Relaxed point defects in Zn2Ti3O8 (P4332)

Each is one defect in a periodic cell, named by the atoms that it adds and removes. Nearby atoms may have rearranged, and its site needn't be the most stable one. Unless it was free, the lattice is the bulk crystal's, which may come from another functional.

One interstitial O atom (O65Ti24Zn16, charge -2), loosely relaxed in r2SCAN:
105
Lattice="8.3751 8.3751 0 8.3751 0 -8.3751 0 8.3751 -8.3751" pbc="T T T"
Zn 14.563 14.747 -14.667
Zn 10.518 10.503 -14.597
Ti 7.427 9.421 -13.685
O 13.475 13.472 -13.74
Ti 13.727 11.625 -13.617
O 9.274 9.53 -13.466
O 11.673 11.656 -13.514
Ti 11.494 13.68 -13.518
O 7.195 7.471 -13.427
Zn 8.367 12.461 -12.391
O 7.475 9.255 -11.653
O 13.491 11.382 -11.691
O 11.437 13.487 -11.685
Ti 7.338 7.222 -11.597
O 11.383 9.526 -11.636
Ti 9.537 9.334 -11.478
O 7.436 5.362 -11.362
O 5.372 7.442 -11.352
O 9.284 7.464 -11.371
O 9.636 11.35 -11.417
Ti 11.616 11.503 -11.424
Zn 6.291 10.377 -10.561
Zn 14.689 10.407 -10.52
Zn 10.472 14.659 -10.474
Zn 10.391 6.204 -10.395
O 7.519 11.74 -10.153
O 11.435 11.635 -9.652
O 7.442 3.266 -9.518
O 7.197 7.165 -9.542
Ti 5.141 7.307 -9.494
Ti 13.52 7.289 -9.538
O 9.279 9.593 -9.549
Ti 7.198 5.111 -9.401
O 9.37 13.558 -9.369
Ti 9.399 3.011 -9.301
O 9.259 5.073 -9.261
O 5.356 5.347 -9.261
O 3.309 7.249 -9.301
O 11.651 7.179 -9.287
O 5.365 9.287 -9.284
O 13.718 9.276 -9.276
Ti 9.317 11.481 -9.277
Ti 7.294 13.465 -9.317
Zn 8.33 8.322 -8.433
Zn 8.272 16.577 -8.368
Zn 12.51 4.245 -8.331
Zn 12.389 12.555 -8.274
O 7.977 12.164 -7.976
O 10.154 11.707 -7.553
O 9.515 3.255 -7.455
O 5.138 7.486 -7.469
O 13.442 7.464 -7.477
O 7.553 14.342 -7.519
O 7.454 5.329 -7.444
O 1.276 7.249 -7.446
O 9.549 7.173 -7.438
Ti 5.241 9.54 -7.438
Ti 13.608 9.497 -7.429
Ti 3.048 7.43 -7.317
Ti 11.41 7.409 -7.34
Ti 9.276 13.504 -7.295
O 7.178 0.914 -7.165
O 5.101 2.977 -7.18
Ti 9.3 5.213 -7.2
O 3.04 5.449 -7.163
O 11.352 5.352 -7.197
O 11.657 9.238 -7.2
O 3.316 9.304 -7.195
O 7.213 9.325 -7.199
O 5.137 11.386 -7.213
Zn 6.22 6.331 -6.316
Zn 10.559 10.479 -6.19
O 5.354 1.169 -5.357
O 1.173 5.091 -5.407
O 9.535 5.071 -5.358
O 11.631 7.164 -5.374
Ti 7.437 9.429 -5.353
O 5.388 9.577 -5.389
O 5.09 5.087 -5.343
O 3.26 7.196 -5.339
Ti 5.308 3.24 -5.234
O 7.163 2.991 -5.101
O 3.277 3.288 -5.069
Ti 3.102 5.35 -5.148
O 7.192 7.504 -5.117
O 9.283 9.553 -5.101
O 7.197 11.4 -5.136
Zn 4.26 8.447 -4.26
Zn 4.223 0.035 -4.223
Zn 0.057 4.144 -4.135
O 2.976 1.185 -3.257
O 5.051 3.011 -3.283
O 2.995 5.098 -3.278
O 7.468 9.325 -3.298
Ti 7.316 7.236 -3.243
O 7.446 5.463 -3.061
O 9.299 7.496 -3.062
Ti 9.492 9.329 -3.12
O 1.166 3.009 -2.979
Ti 3.221 3.151 -3.035
O 5.338 7.446 -3.009
O 7.162 7.227 -1.262
O 0.884 1.169 -1.161
O 2.985 3.251 -1.174
O 5.406 5.359 -0.906
